Relaxed structures from a DFT study of an O vacancy near the interface of SiO2 on Si(001) (model 2)

They can include metastable forms and reference structures, such as a clean host or a free molecule. Learned potentials proposed many of the starting structures, and made any amorphous part.

A periodic cell (H12O167Si334), relaxed in HSE06:
513
Lattice="12.1738 12.1738 0 -12.1738 12.1738 0 0.0833 -0.0539 29.9199" pbc="T T T"
H -0.074 8.157 0.071
H -0.063 20.316 0.059
Si -3.127 6.938 0.232
Si -3.125 19.106 0.204
Si -5.148 10.736 0.549
Si 7.031 10.742 0.551
Si 4.093 5.251 0.667
O -4.339 7.917 0.698
O 7.844 7.922 0.672
Si 4.104 17.428 0.684
Si -11.244 12.574 0.834
Si 0.928 12.573 0.844
O -3.579 17.74 0.941
O -3.573 5.564 0.955
Si -2.13 3.003 1.116
O 3.885 6.797 1.084
Si -1.029 7.745 1.112
Si -2.126 15.178 1.099
O 3.896 18.977 1.092
Si -1.028 19.913 1.095
Si 0.002 4.093 1.236
O -10.131 11.426 1.171
O 2.043 11.425 1.177
H -8.646 13.395 1.166
H 3.528 13.397 1.173
Si -7.258 13.923 1.241
Si 4.915 13.927 1.249
Si 0.01 16.27 1.224
Si -1.267 11.633 1.285
Si 10.91 11.634 1.285
Si 7.316 8.835 1.948
O 2.986 9.097 1.909
O 2.987 21.273 1.909
Si -4.863 8.841 1.965
Si -6.021 12.217 2.227
Si 6.154 12.219 2.23
Si -3.441 16.762 2.246
Si 1.126 2.334 2.305
Si -3.443 4.588 2.262
Si 1.125 14.512 2.305
Si 3.543 7.649 2.432
Si -7.433 15.933 2.367
Si 4.737 15.933 2.383
Si 3.544 19.827 2.438
Si -0.13 6.064 2.483
Si -1.182 9.645 2.488
Si -9.661 10.561 2.474
Si 2.514 10.559 2.478
Si -2.254 13.322 2.496
Si 9.921 13.316 2.503
Si -0.131 18.237 2.475
Si -1.18 21.813 2.477
Si -6.586 8.007 3.532
Si 5.59 8.003 3.521
Si -5.438 16.444 3.544
Si -3.144 9.188 3.64
Si 9.03 9.184 3.63
Si -7.817 11.495 3.627
Si 4.357 11.494 3.629
Si -4.243 12.832 3.65
Si 6.733 16.446 3.556
Si 2.958 3.005 3.679
Si 1.791 6.675 3.715
Si 7.93 12.831 3.655
Si 2.953 15.178 3.687
Si 1.789 18.847 3.712
Si -1.903 5.458 3.844
Si 0.635 10.217 3.845
Si -1.905 17.63 3.834
Si 0.633 22.389 3.841
Si -0.526 1.812 3.887
Si -0.53 13.989 3.884
Si -6.045 6.127 4.913
Si 6.13 6.124 4.904
Si -7.235 9.719 5.036
Si 4.94 9.714 5.031
Si -3.681 10.995 5.032
Si 8.491 10.988 5.03
Si -8.495 13.34 4.979
Si 3.677 13.339 4.983
Si 7.306 14.65 5.005
Si -4.868 14.651 4.998
Si 2.391 4.835 5.055
Si -2.537 7.352 5.062
Si 0.047 12.107 5.136
Si 2.388 17.01 5.058
Si -2.539 19.523 5.054
Si 0.046 24.276 5.137
Si -1.201 3.654 5.172
Si 1.222 8.426 5.183
Si -1.204 15.829 5.168
Si 1.221 20.598 5.18
Si 4.29 5.478 6.313
Si 4.287 17.653 6.318
Si -4.32 6.706 6.419
Si -0.673 7.888 6.447
Si -9.071 9.092 6.414
Si 3.104 9.094 6.415
Si -5.468 10.364 6.419
Si 6.703 10.359 6.419
Si -1.837 11.541 6.414
Si 10.335 11.535 6.412
Si -10.279 12.735 6.421
Si 1.893 12.738 6.424
Si -6.688 14.005 6.357
Si 5.484 14.004 6.361
Si -3.064 15.208 6.433
Si 9.111 15.207 6.436
Si -4.321 18.875 6.413
Si -0.676 20.057 6.44
Si 0.62 4.271 6.495
Si 0.615 16.444 6.494
Si -6.077 12.191 7.747
Si 6.09 12.187 7.749
Si -7.291 15.834 7.721
Si 4.879 15.834 7.725
Si 1.254 2.397 7.774
Si -3.673 4.874 7.772
Si -0.027 6.089 7.827
Si 3.682 7.269 7.752
Si -4.894 8.535 7.78
Si 7.276 8.527 7.777
Si -1.235 9.732 7.791
Si -9.69 10.919 7.78
Si 2.48 10.922 7.781
Si -2.434 13.37 7.767
Si 9.738 13.365 7.766
Si 1.25 14.572 7.777
Si -3.674 17.046 7.771
Si -0.033 18.262 7.825
Si 3.68 19.446 7.756
Si -1.238 21.898 7.787
Si -0.587 1.776 9.116
Si 3.071 3.038 9.119
Si 1.837 6.717 9.13
Si -6.709 7.922 9.141
Si 5.463 7.916 9.142
Si -3.064 9.127 9.135
Si 9.107 9.114 9.131
Si 0.621 10.338 9.124
Si -7.88 11.575 9.125
Si 4.285 11.577 9.131
Si -4.25 12.763 9.116
Si 7.919 12.758 9.114
Si -0.59 13.954 9.124
Si 3.065 15.212 9.123
Si -5.486 16.424 9.131
Si 6.687 16.426 9.13
Si 1.831 18.887 9.127
Si 0.621 22.501 9.116
Si -1.854 5.464 9.158
Si -1.856 17.633 9.161
Si -1.227 3.6 10.457
Si 2.449 4.875 10.461
Si -6.073 6.103 10.478
Si 6.103 6.099 10.483
Si -2.446 7.322 10.492
Si 1.228 8.541 10.512
Si -7.299 9.765 10.497
Si 4.865 9.76 10.494
Si 8.525 10.944 10.488
Si -3.642 10.957 10.499
Si 0.018 12.14 10.52
Si -8.501 13.38 10.495
Si 3.657 13.382 10.506
Si -4.881 14.567 10.47
Si 7.286 14.564 10.465
Si -1.23 15.773 10.469
Si 2.439 17.047 10.463
Si -2.449 19.486 10.498
Si 1.224 20.705 10.512
Si 0.024 24.304 10.504
Si 0.601 4.254 11.779
Si 4.281 5.482 11.824
Si -5.472 10.386 11.848
Si 6.693 10.369 11.838
Si -3.055 15.136 11.82
Si 9.12 15.134 11.802
Si 0.598 16.424 11.796
Si 4.275 17.657 11.813
Si -4.261 6.738 11.852
Si -0.629 7.948 11.855
Si -9.129 9.19 11.862
Si 3.041 9.198 11.875
Si -1.81 11.516 11.886
Si 10.368 11.496 11.858
Si -10.313 12.738 11.867
Si 1.845 12.752 11.895
Si -6.683 13.967 11.87
Si 5.483 13.966 11.867
Si -4.26 18.897 11.864
Si -0.631 20.103 11.861
Si 1.245 2.442 13.121
Si -3.671 4.824 13.076
Si -0.05 6.074 13.119
Si 3.69 7.342 13.136
Si -3.668 16.99 13.108
Si -0.058 18.234 13.143
Si 3.691 19.512 13.13
Si -4.815 8.617 13.215
Si 7.352 8.604 13.213
Si -2.463 13.323 13.229
Si 9.716 13.303 13.187
Si 1.227 14.626 13.166
Si -7.254 15.83 13.181
Si 4.903 15.834 13.171
Si -1.19 9.731 13.328
Si -9.739 10.946 13.341
Si -6.131 12.142 13.279
Si 6.03 12.125 13.259
Si -1.191 21.895 13.316
Si 2.424 10.956 13.361
Si -0.577 1.789 14.427
Si -1.902 5.425 14.446
Si 1.8 6.75 14.364
Si 1.805 18.915 14.364
Si 3.08 3.037 14.471
Si -6.651 7.969 14.491
Si 5.52 7.966 14.503
Si -0.602 14.001 14.496
Si 3.081 15.22 14.495
Si 6.749 16.435 14.514
Si -1.903 17.578 14.493
Si -4.298 12.717 14.624
Si 7.883 12.682 14.57
Si -5.418 16.425 14.554
Si -3.035 9.185 14.706
Si 9.136 9.168 14.692
Si -7.905 11.5 14.745
Si 0.591 10.362 14.783
Si 4.266 11.511 14.755
Si 0.604 22.521 14.754
Si 2.545 4.982 15.652
Si 2.543 17.166 15.679
Si -1.207 3.591 15.75
Si -5.806 6.21 15.778
Si -2.767 7.118 15.845
Si 7.418 14.599 15.819
Si -5.812 18.383 15.799
Si -8.522 13.462 15.935
Si -4.753 14.622 15.922
Si -1.246 15.774 15.877
Si -2.77 19.291 15.855
Si -0.024 0.145 15.996
Si 1.161 8.351 15.969
Si -0.044 12.342 16.04
Si 3.669 13.476 15.964
Si 1.168 20.524 15.955
Si -7.305 9.567 16.107
Si 4.858 9.571 16.108
Si 8.49 10.987 16.138
Si -3.683 11.008 16.169
O -4.298 6.66 16.405
O -4.303 18.839 16.425
Si 0.615 4.469 16.901
Si 4.224 6.028 16.985
Si 0.616 16.678 16.962
Si 4.246 18.225 16.98
Si -0.684 7.27 17.102
Si -0.681 19.476 17.109
Si 10.105 12.446 17.223
Si -6.636 14.148 17.189
Si 5.593 14.171 17.175
Si 9.354 14.769 17.166
Si 3.216 8.209 17.278
Si -2.093 12.495 17.288
Si -10.387 13.091 17.324
Si 1.789 13.11 17.342
Si 3.216 20.394 17.273
Si -2.869 14.833 17.388
O -0.054 5.83 17.542
Si -5.418 9.957 17.537
Si 6.746 9.979 17.526
O -0.047 18.05 17.603
O 5.446 15.565 18.003
O -6.875 15.502 18.056
H -10.013 11.965 18.215
H 2.159 11.988 18.239
O -6.257 12.99 18.251
O 5.994 13.041 18.26
Si 1.449 3.005 18.479
O -0.824 8.016 18.527
Si 1.537 15.212 18.502
O -0.839 20.293 18.494
O -3.05 3.355 18.627
Si 4.367 16.595 18.629
Si 4.251 4.403 18.655
O 3.023 8.472 18.893
O 3.023 15.742 18.903
O 2.987 20.659 18.882
O 2.876 3.613 18.995
Si -6.196 11.579 19.014
Si 6.016 11.622 19.015
O -2.216 10.128 19.105
O 9.905 10.176 19.178
Si 7.287 8.4 19.313
O 6.267 7.122 19.43
O -3.318 7.844 19.44
Si -4.862 8.408 19.357
Si -1.687 11.625 19.407
Si 10.489 11.667 19.386
O -3.333 20.032 19.395
O -5.905 7.156 19.51
Si -1.897 8.619 19.54
Si -1.926 20.828 19.535
O -7.672 11.292 19.621
O 4.535 11.37 19.629
O 0.468 2.956 19.766
O -0.116 23.878 19.839
O -0.118 11.661 19.857
O 0.728 15.242 19.901
Si -3.224 15.297 19.869
O 4.851 4.948 20.049
O 4.923 17.12 20.051
O 7.067 11.705 20.248
O -4.225 14.076 20.206
Si 8.901 15.385 20.229
O -5.165 11.679 20.264
Si 2.979 8.298 20.504
H 7.054 9.196 20.539
O 7.89 14.162 20.507
O -1.77 14.973 20.505
Si 2.923 20.461 20.489
Si 5.425 6.348 20.598
H -5.067 9.236 20.565
O 9.647 12.264 20.634
Si 5.397 18.543 20.642
O -2.559 12.128 20.682
O -3.858 16.548 20.739
O -9.85 12.18 20.796
O 2.323 12.188 20.795
O -1.858 2.895 20.934
Si -4.072 12.645 20.943
O 1.432 20.019 20.931
O -3.926 4.5 20.967
O 4.148 7.275 21.003
O 1.49 7.858 20.961
O -1.145 8.67 20.958
Si -8.545 11.224 20.972
Si 3.65 11.261 20.971
Si 8.12 12.649 21.017
O 4.072 19.419 20.984
O -1.194 20.819 20.962
Si -0.276 14.938 21.105
Si -0.275 2.77 21.177
O -8.986 9.698 21.211
O 3.243 9.723 21.195
Si -11.428 12.114 21.159
Si 0.746 12.107 21.163
O 0.184 1.332 21.745
Si 0.06 7.904 21.721
O 0.144 13.501 21.702
Si 0.02 20.067 21.72
O -0.462 6.384 21.823
O -5.742 18.086 21.799
O -0.493 18.545 21.837
O -5.855 5.995 21.928
Si -4.719 16.853 22.109
O -7.644 11.658 22.229
O 4.533 11.703 22.238
O 0.12 3.863 22.28
O 0.644 11.018 22.321
O -0.172 15.99 22.304
Si 7.348 16.961 22.298
O 0.614 23.167 22.284
H -4.285 12.711 22.389
H 7.943 12.513 22.464
O -5.491 15.502 22.6
O 6.59 15.594 22.746
Si -0.17 5.287 22.956
Si -0.225 17.445 22.97
O 0.157 8.643 23.167
O 0.135 20.809 23.164
O -3.801 17.284 23.382
O -3.918 5.215 23.575
Si 0.058 10.21 23.568
Si 0.051 22.382 23.555
O 1.143 5.782 23.731
O -7.145 13.721 23.67
O 4.98 13.738 23.734
O 1.166 17.832 23.67
O -1.462 10.715 23.806
O 10.712 10.726 23.809
Si -7.557 12.169 23.751
Si 4.6 12.178 23.773
O -1.362 5.29 24.027
Si -6.005 14.806 23.977
Si 6.112 14.817 24.085
O -1.336 17.545 24.123
O -9.002 11.948 24.443
O 3.155 11.924 24.45
Si -2.754 4.788 24.622
O -6.449 11.384 24.609
O 5.717 11.393 24.619
Si -2.75 16.956 24.578
O -2.628 3.177 24.752
O -3.964 10.634 24.791
O 8.203 10.628 24.786
O 7.329 14.041 24.834
O -4.804 14.06 24.781
O -2.575 15.354 24.755
O 0.99 22.68 24.845
O 5.617 6.368 24.927
O 0.971 10.5 24.877
O -6.66 15.945 24.901
O 3.245 5.216 24.977
O -5.839 8.866 24.957
O 6.313 8.881 24.987
Si -2.444 11.089 25.033
Si 9.721 11.09 25.033
O 3.225 17.399 25.034
O 5.605 18.515 24.955
O 5.464 15.909 25.068
Si 1.667 5.399 25.192
O -2.5 12.707 25.21
O 9.652 12.707 25.219
Si 1.635 17.542 25.176
Si 4.765 5.084 25.418
Si -5.447 10.38 25.353
Si 6.723 10.394 25.364
Si -3.316 14.091 25.43
Si 8.83 14.086 25.449
Si -9.776 10.997 25.486
Si 2.385 10.985 25.506
Si 4.735 17.265 25.499
O 0.995 3.978 25.627
O 0.975 16.126 25.636
Si -6.132 7.589 25.88
Si 6.014 7.596 25.895
O -8.855 9.726 25.877
O 3.3 9.713 25.9
O -3.11 17.645 26
O -2.99 5.462 26.079
O 1.226 18.781 26.145
O 1.303 6.613 26.206
O -1.869 10.192 26.244
O 10.297 10.191 26.242
O -9.26 14.621 26.572
O 2.91 14.6 26.562
O -4.815 7.23 26.742
O 0.453 1.558 26.842
Si 1.384 2.907 26.785
O 7.31 7.237 26.786
Si 1.383 15.063 26.791
O -7.336 7.897 26.907
O 4.794 7.87 26.914
O -10.033 11.758 26.883
O 2.142 11.753 26.902
O 0.446 13.719 26.855
O 4.762 5.089 27.034
O -5.526 10.532 26.982
O 6.661 10.56 26.991
O -3.408 14.37 27.017
O 8.771 14.379 27.034
O 4.735 17.317 27.114
H -8.548 14.8 27.191
H 3.625 14.784 27.177
Si -3.911 6.014 27.29
Si -8.455 8.987 27.268
Si 3.708 8.986 27.295
Si -3.945 18.182 27.276
O -0.172 8.49 27.494
Si 1.068 19.587 27.545
O -0.17 20.669 27.484
Si 1.079 7.424 27.59
Si -1.051 9.867 27.585
Si -1.05 22.046 27.578
Si -11.273 12.399 27.683
Si 0.898 12.391 27.699
O -4.879 16.95 27.78
O 7.296 16.971 27.772
O 2.399 8.303 27.945
O -0.164 11.191 27.877
O 2.407 20.446 27.877
O -0.164 23.374 27.857
O -6.768 15.058 28.089
O 5.416 15.077 28.101
Si -6.421 16.647 28.129
O 1.149 3.688 28.164
O 1.177 15.845 28.172
Si 5.762 16.667 28.16
O -7.765 10.016 28.324
O 4.427 10.016 28.329
O -6.706 12.437 28.292
O 5.461 12.45 28.301
Si -6.359 10.842 28.366
Si 5.822 10.858 28.373
O -3.049 6.579 28.544
O -2.881 12.32 28.523
O 9.297 12.324 28.528
Si -3.309 13.88 28.537
O -3.046 18.731 28.515
Si 8.866 13.883 28.552
O 0.891 6.274 28.731
O 0.905 18.437 28.692
O -2.17 9.781 28.777
O -2.162 21.96 28.776
Si -6.331 13.819 29.051
Si 5.842 13.831 29.06
O -10.907 12.896 29.183
O 1.266 12.897 29.194
Si 1.282 4.79 29.312
O -4.737 13.96 29.28
O 7.437 13.958 29.293
Si 1.301 16.967 29.302
O -2.334 2.65 29.429
O -2.332 14.821 29.413
Si -2.78 11.085 29.602
Si 9.399 11.087 29.604
O -6.739 17.296 29.563
O 5.472 17.289 29.612
O 2.839 4.744 29.798
O 2.857 16.932 29.796
